Relaxed crystal structures

K2Cu3P2 (R-3m), relaxed in HSE06:
{"group": "R-3m", "cell": {"a": 5.401, "c": 22.421}, "sites": [["K", "6c", 0, 0, 0.1093], ["Cu", "9e", 0.5, 0, 0], ["P", "6c", 0, 0, 0.262]]}

K2Cu3PSe (R3m), relaxed in HSE06:
{"group": "R3m", "cell": {"a": 5.636, "c": 21.625}, "sites": [["K", "3a", 0, 0, 0.106], ["K", "3a", 0, 0, 0.8977], ["Cu", "9b", 0.498, 0.502, -0.0023], ["P", "3a", 0, 0, 0.2612], ["Se", "3a", 0, 0, 0.7417]]}

CsCu2P (R-3m), relaxed in HSE06:
{"group": "R-3m", "cell": {"a": 6.238, "c": 20.891}, "sites": [["Cs", "6c", 0, 0, 0.1061], ["Cu", "9e", 0.5, 0, 0], ["Cu", "3b", 0, 0, 0.5], ["P", "6c", 0, 0, 0.3953]]}

KCu2P (R-3m), relaxed in HSE06:
{"group": "R-3m", "cell": {"a": 5.718, "c": 21.965}, "sites": [["K", "6c", 0, 0, 0.0967], ["Cu", "9e", 0.5, 0, 0], ["Cu", "3b", 0, 0, 0.5], ["P", "6c", 0, 0, 0.4009]]}

NaCu2P (R-3m), relaxed in HSE06:
{"group": "R-3m", "cell": {"a": 5.266, "c": 22.733}, "sites": [["Na", "6c", 0, 0, 0.0849], ["Cu", "9e", 0.5, 0, 0], ["Cu", "3b", 0, 0, 0.5], ["P", "6c", 0, 0, 0.4047]]}

KNaCu4P2 (R3m), relaxed in HSE06:
{"group": "R3m", "cell": {"a": 5.483, "c": 22.361}, "sites": [["K", "3a", 0, 0, 0.104], ["Na", "3a", 0, 0, 0.9214], ["Cu", "9b", 0.5015, 0.4985, -0.0051], ["Cu", "3a", 0, 0, 0.4942], ["P", "3a", 0, 0, 0.3967], ["P", "3a", 0, 0, 0.5909]]}

RbNaCu4P2 (R3m), relaxed in HSE06:
{"group": "R3m", "cell": {"a": 5.596, "c": 22.153}, "sites": [["Rb", "3a", 0, 0, 0.12], ["Na", "3a", 0, 0, 0.9332], ["Cu", "9b", 0.5023, 0.4977, 0.0002], ["Cu", "3a", 0, 0, 0.4992], ["P", "3a", 0, 0, 0.4005], ["P", "3a", 0, 0, 0.5968]]}

RbCu2P (R-3m), relaxed in HSE06:
{"group": "R-3m", "cell": {"a": 5.947, "c": 21.533}, "sites": [["Rb", "6c", 0, 0, 0.1008], ["Cu", "9e", 0.5, 0, 0], ["Cu", "3b", 0, 0, 0.5], ["P", "6c", 0, 0, 0.3986]]}

CsKCu4P2 (R3m), relaxed in HSE06:
{"group": "R3m", "cell": {"a": 5.974, "c": 21.485}, "sites": [["Cs", "3a", 0, 0, 0.118], ["K", "3a", 0, 0, 0.9161], ["Cu", "9b", 0.5022, 0.4978, -0.0006], ["Cu", "3a", 0, 0, 0.4982], ["P", "3a", 0, 0, 0.3961], ["P", "3a", 0, 0, 0.5995]]}
